Relaxed structures: Cu5Ge

In Cu5Ge, every Ge atom was replaced by Si or Sn. Each began in the structure of Cu5Ge, and the atoms and the lattice relaxed within its symmetry.

Cu5Ge (R32), relaxed in mBEEF (VASP):
{"group": "R32", "cell": {"a": 4.447, "c": 12.508}, "sites": [["Cu", "6c", 0, 0, 0.1641], ["Cu", "9d", 0, 0.3387, 0], ["Ge", "3b", 0, 0, 0.5]]}

Cu5Ge (R32), relaxed in HSEsol (our DFT code):
{"group": "R32", "cell": {"a": 4.436, "c": 12.603}, "sites": [["Cu", "6c", 0, 0, 0.1653], ["Cu", "9d", 0, 0.3343, 0], ["Ge", "3b", 0, 0, 0.5]]}

Cu5Si (R32), relaxed in LDA (VASP):
{"group": "R32", "cell": {"a": 4.342, "c": 12.25}, "sites": [["Cu", "6c", 0, 0, 0.1661], ["Cu", "9d", 0, 0.336, 0], ["Si", "3b", 0, 0, 0.5]]}

Cu5Si (R32), relaxed in mBEEF (VASP):
{"group": "R32", "cell": {"a": 4.369, "c": 12.32}, "sites": [["Cu", "6c", 0, 0, 0.1664], ["Cu", "9d", 0, 0.3356, 0], ["Si", "3b", 0, 0, 0.5]]}

Cu5Sn (R32), relaxed in mBEEF (VASP):
{"group": "R32", "cell": {"a": 4.586, "c": 12.862}, "sites": [["Cu", "6c", 0, 0, 0.168], ["Cu", "9d", 0, 0.3243, 0], ["Sn", "3b", 0, 0, 0.5]]}

Cu5Sn (R32), relaxed in HSEsol (our DFT code):
{"group": "R32", "cell": {"a": 4.578, "c": 12.957}, "sites": [["Cu", "6c", 0, 0, 0.1659], ["Cu", "9d", 0, 0.3259, 0], ["Sn", "3b", 0, 0, 0.5]]}

Cu5Si (R32), held on the lattice of Cu5Ge, relaxed in r2SCAN (our DFT code):
{"group": "R32", "cell": {"a": 4.455, "c": 12.572}, "sites": [["Cu", "6c", 0, 0, 0.1654], ["Cu", "9d", 0, 0.3377, 0], ["Si", "3b", 0, 0, 0.5]]}

Cu5Si (R32), held on the lattice of Cu5Ge, relaxed in PBEsol (our DFT code):
{"group": "R32", "cell": {"a": 4.44, "c": 12.519}, "sites": [["Cu", "6c", 0, 0, 0.166], ["Cu", "9d", 0, 0.3365, 0], ["Si", "3b", 0, 0, 0.5]]}

Cu5Si (R32), held on the lattice of Cu5Ge, relaxed in LDA (VASP):
{"group": "R32", "cell": {"a": 4.4, "c": 12.409}, "sites": [["Cu", "6c", 0, 0, 0.1661], ["Cu", "9d", 0, 0.3362, 0], ["Si", "3b", 0, 0, 0.5]]}

Cu5Si (R32), held on the lattice of Cu5Ge, relaxed in mBEEF (VASP):
{"group": "R32", "cell": {"a": 4.441, "c": 12.538}, "sites": [["Cu", "6c", 0, 0, 0.1639], ["Cu", "9d", 0, 0.3402, 0], ["Si", "3b", 0, 0, 0.5]]}

Cu5Si (R32), held on the lattice of Cu5Ge, relaxed in HSE06 (our DFT code):
{"group": "R32", "cell": {"a": 4.496, "c": 12.773}, "sites": [["Cu", "6c", 0, 0, 0.1642], ["Cu", "9d", 0, 0.3396, 0], ["Si", "3b", 0, 0, 0.5]]}
